Relaxed crystal structures

V3O6(AsO4) (P-1), relaxed in r2SCAN+U:
{"group": "P-1", "cell": {"a": 12.473, "b": 6.418, "c": 5.003, "alpha": 96.15, "beta": 90.66, "gamma": 82.92}, "sites": [["As", "2i", 0.1256, 0.2231, 0.0173], ["V", "2i", 0.1302, 0.7119, 0.9274], ["V", "2i", 0.3757, 0.1857, 0.2078], ["V", "2i", 0.3945, 0.6618, 0.0773], ["O", "2i", 0.0142, 0.2279, 0.205], ["O", "2i", 0.2304, 0.2622, 0.232], ["O", "2i", 0.1544, -0.0154, 0.838], ["O", "2i", 0.1134, 0.4205, 0.8188], ["O", "2i", 0.112, 0.7395, 0.238], ["O", "2i", 0.2763, 0.6317, 0.8986], ["O", "2i", 0.3963, 0.9424, 0.0273], ["O", "2i", 0.4506, 0.3627, 0.0465], ["O", "2i", 0.4153, 0.173, 0.5059], ["O", "2i", 0.365, 0.6803, 0.3847]]}
